Relaxed structures from a DFT study of the reaction Al (adatom) + In (top layer) → Al (top layer) + In (adatom) (an adatom's exchange into the top layer) on clean InAs(110)

They can include metastable forms and reference structures, such as a clean host or a free molecule. Learned potentials proposed many of the starting structures, and made any amorphous part.

A slab (AlAs30H12In30, net moment 1 μB), relaxed in r2SCAN+rVV10 with the first 24 atoms held:
73
Lattice="12.9031 0 0 0 12.1652 0 0 0 25" pbc="T T F"
H 0 1.01 6
H 4.301 1.01 6
H 8.602 1.01 6
H 0 7.093 6
H 4.301 7.093 6
H 8.602 7.093 6
H 2.151 3.679 6.18
H 6.452 3.679 6.18
H 10.753 3.679 6.18
H 2.151 9.761 6.18
H 6.452 9.761 6.18
H 10.753 9.761 6.18
In 0 0 7.429
In 4.301 0 7.429
In 8.602 0 7.429
As 2.151 4.562 7.429
As 6.452 4.562 7.429
As 10.753 4.562 7.429
In 0 6.083 7.429
In 4.301 6.083 7.429
In 8.602 6.083 7.429
As 2.151 10.645 7.429
As 6.452 10.645 7.429
As 10.753 10.645 7.429
In 6.452 2.946 9.534
In 2.139 2.958 9.544
In 10.765 2.958 9.544
In 2.143 9.03 9.537
In 6.452 9.012 9.507
In 10.76 9.03 9.537
As 0 1.42 9.614
As 4.289 1.44 9.595
As 8.614 1.44 9.595
As 0 7.494 9.617
As 4.295 7.501 9.612
As 8.609 7.501 9.612
As 6.451 10.611 11.616
As 6.452 4.407 11.727
In 4.291 5.924 11.71
In 8.613 5.924 11.71
In 0 5.951 11.738
As 2.128 10.517 11.733
As 10.775 10.517 11.733
In 4.251 12.077 11.709
In 8.652 12.076 11.709
As 2.142 4.403 11.759
As 10.761 4.403 11.759
In 0 12.096 11.769
In 6.452 9.023 13.682
As 4.319 7.48 13.827
As 8.584 7.479 13.827
As 4.301 1.425 13.876
As 8.603 1.425 13.876
As 0 1.491 13.929
As 0 7.495 13.878
In 2.165 9.001 13.93
In 10.738 9.001 13.93
In 6.452 2.984 13.982
In 2.185 3.029 14.066
In 10.718 3.029 14.066
In 0 11.618 15.545
In 4.184 11.588 15.52
In 8.719 11.588 15.52
In 0 5.564 15.648
In 4.423 5.789 15.889
In 8.48 5.793 15.895
As 6.452 10.318 16.079
As 6.451 4.15 16.29
As 2.217 4.375 16.345
As 10.686 4.376 16.348
As 2.111 10.259 16.287
As 10.791 10.259 16.288
Al 6.455 7.812 16.797

A slab (AlAs30H12In30, net moment 1 μB), relaxed in r2SCAN+rVV10 with the first 24 atoms held:
73
Lattice="12.9031 0 0 0 12.1652 0 0 0 25" pbc="T T F"
H 0 1.01 6
H 4.301 1.01 6
H 8.602 1.01 6
H 0 7.093 6
H 4.301 7.093 6
H 8.602 7.093 6
H 2.151 3.679 6.18
H 6.452 3.679 6.18
H 10.753 3.679 6.18
H 2.151 9.761 6.18
H 6.452 9.761 6.18
H 10.753 9.761 6.18
In 0 0 7.429
In 4.301 0 7.429
In 8.602 0 7.429
As 2.151 4.562 7.429
As 6.452 4.562 7.429
As 10.753 4.562 7.429
In 0 6.083 7.429
In 4.301 6.083 7.429
In 8.602 6.083 7.429
As 2.151 10.645 7.429
As 6.452 10.645 7.429
As 10.753 10.645 7.429
In 2.151 2.947 9.533
In 6.462 2.958 9.544
In 10.742 2.958 9.544
In 2.151 9.012 9.508
In 6.458 9.03 9.537
In 10.747 9.03 9.537
As 4.312 1.44 9.595
As 8.602 1.422 9.612
As 12.892 1.44 9.595
As 4.307 7.5 9.613
As 8.602 7.495 9.616
As 12.897 7.5 9.613
As 2.151 10.607 11.621
As 2.15 4.407 11.727
In 4.31 5.925 11.714
In 8.602 5.95 11.735
In 12.893 5.925 11.714
As 6.474 10.519 11.731
As 10.731 10.519 11.731
In 4.35 12.076 11.71
In 12.855 12.076 11.71
As 6.459 4.404 11.759
As 10.745 4.404 11.759
In 8.602 12.097 11.766
In 2.15 9.024 13.693
As 0.016 7.482 13.827
As 4.284 7.482 13.828
As 4.302 1.425 13.878
As 12.902 1.425 13.878
As 8.602 1.49 13.925
As 8.602 7.497 13.875
In 6.438 9.004 13.928
In 10.766 9.004 13.928
In 2.15 2.981 13.98
In 6.418 3.028 14.064
In 10.786 3.029 14.065
In 4.412 11.587 15.522
In 8.602 11.62 15.545
In 12.792 11.586 15.522
In 8.603 5.569 15.647
In 0.118 5.787 15.884
In 4.186 5.785 15.883
As 2.151 10.314 16.088
As 2.151 4.154 16.287
As 6.39 4.376 16.346
As 10.817 4.377 16.347
As 6.49 10.261 16.285
As 10.714 10.261 16.285
Al 2.154 7.797 16.817

A slab (AlAs30H12In30, net moment 1 μB), relaxed in r2SCAN+rVV10 with the first 24 atoms held:
73
Lattice="12.9031 0 0 0 12.1652 0 0 0 25" pbc="T T F"
H 0 1.01 6
H 4.301 1.01 6
H 8.602 1.01 6
H 0 7.093 6
H 4.301 7.093 6
H 8.602 7.093 6
H 2.151 3.679 6.18
H 6.452 3.679 6.18
H 10.753 3.679 6.18
H 2.151 9.761 6.18
H 6.452 9.761 6.18
H 10.753 9.761 6.18
In 0 0 7.429
In 4.301 0 7.429
In 8.602 0 7.429
As 2.151 4.562 7.429
As 6.452 4.562 7.429
As 10.753 4.562 7.429
In 0 6.083 7.429
In 4.301 6.083 7.429
In 8.602 6.083 7.429
As 2.151 10.645 7.429
As 6.452 10.645 7.429
As 10.753 10.645 7.429
In 6.433 2.948 9.537
In 10.77 2.948 9.537
In 2.15 2.962 9.544
In 2.15 9.038 9.541
In 6.45 9.02 9.523
In 10.753 9.02 9.523
As 0.012 1.422 9.611
As 4.288 1.422 9.611
As 8.602 1.449 9.586
As 0.005 7.504 9.613
As 4.295 7.504 9.613
As 8.602 7.498 9.611
As 6.428 4.411 11.735
As 10.776 4.411 11.736
In 8.602 5.896 11.687
In 0.013 5.956 11.728
In 4.288 5.956 11.727
As 2.15 10.515 11.742
As 6.442 10.555 11.681
As 10.761 10.555 11.681
In 8.602 12.072 11.685
As 2.15 4.405 11.758
In 0.018 12.078 11.75
In 4.282 12.078 11.75
As 8.602 1.513 13.797
As 8.602 7.41 13.83
In 6.495 8.984 13.8
In 10.709 8.985 13.801
As 4.331 1.403 13.933
As 12.873 1.403 13.934
As 4.314 7.494 13.877
As 12.89 7.495 13.878
In 2.151 8.999 13.939
In 2.15 2.918 14.004
In 6.447 3.036 14.027
In 10.757 3.036 14.029
In 8.6 11.718 15.447
In 4.321 5.528 15.61
In 12.882 5.528 15.61
In 0.042 11.519 15.592
In 4.259 11.518 15.589
In 8.601 5.842 16.118
As 6.604 10.236 16.197
As 10.598 10.238 16.197
As 2.15 4.261 16.294
As 6.465 4.271 16.344
As 10.738 4.271 16.345
As 2.151 10.178 16.331
Al 8.602 8.525 16.566

A slab (AlAs30H12In30, net moment 1 μB), relaxed in r2SCAN+rVV10 with the first 24 atoms held:
73
Lattice="12.9031 0 0 0 12.1652 0 0 0 25" pbc="T T F"
H 0 1.01 6
H 4.301 1.01 6
H 8.602 1.01 6
H 0 7.093 6
H 4.301 7.093 6
H 8.602 7.093 6
H 2.151 3.679 6.18
H 6.452 3.679 6.18
H 10.753 3.679 6.18
H 2.151 9.761 6.18
H 6.452 9.761 6.18
H 10.753 9.761 6.18
In 0 0 7.429
In 4.301 0 7.429
In 8.602 0 7.429
As 2.151 4.562 7.429
As 6.452 4.562 7.429
As 10.753 4.562 7.429
In 0 6.083 7.429
In 4.301 6.083 7.429
In 8.602 6.083 7.429
As 2.151 10.645 7.429
As 6.452 10.645 7.429
As 10.753 10.645 7.429
In 6.44 2.948 9.533
In 10.764 2.948 9.533
In 2.15 2.955 9.543
In 2.15 9.043 9.544
In 6.45 9.026 9.528
In 10.754 9.026 9.528
As 0.005 1.421 9.611
As 4.296 1.421 9.611
As 8.602 1.44 9.593
As 0.006 7.508 9.61
As 4.295 7.508 9.61
As 8.602 7.507 9.603
As 2.15 4.413 11.75
As 6.439 4.42 11.722
As 10.765 4.42 11.722
In 8.602 5.926 11.691
In 0.005 5.96 11.723
In 4.296 5.96 11.723
As 2.15 10.537 11.736
As 6.454 10.526 11.712
As 10.75 10.526 11.712
In 4.307 12.071 11.746
In 8.602 12.06 11.695
In 12.897 12.071 11.746
As 8.602 1.481 13.821
As 4.343 1.44 13.911
As 12.861 1.44 13.912
As 8.602 7.407 13.858
As 4.305 7.509 13.866
As 12.899 7.509 13.866
In 2.15 9.021 13.927
In 6.49 8.99 13.88
In 10.714 8.99 13.88
In 2.15 2.934 13.988
In 6.482 3.047 14.013
In 10.723 3.047 14.013
In 0.032 11.568 15.541
In 4.266 11.568 15.541
In 8.602 11.688 15.494
In 4.343 5.544 15.593
In 12.86 5.543 15.592
Al 8.602 5.843 15.773
As 6.51 10.313 16.217
As 10.692 10.313 16.218
As 2.15 4.275 16.281
As 6.612 4.43 16.251
As 10.592 4.429 16.251
As 2.149 10.252 16.296
In 8.601 8.343 17.326
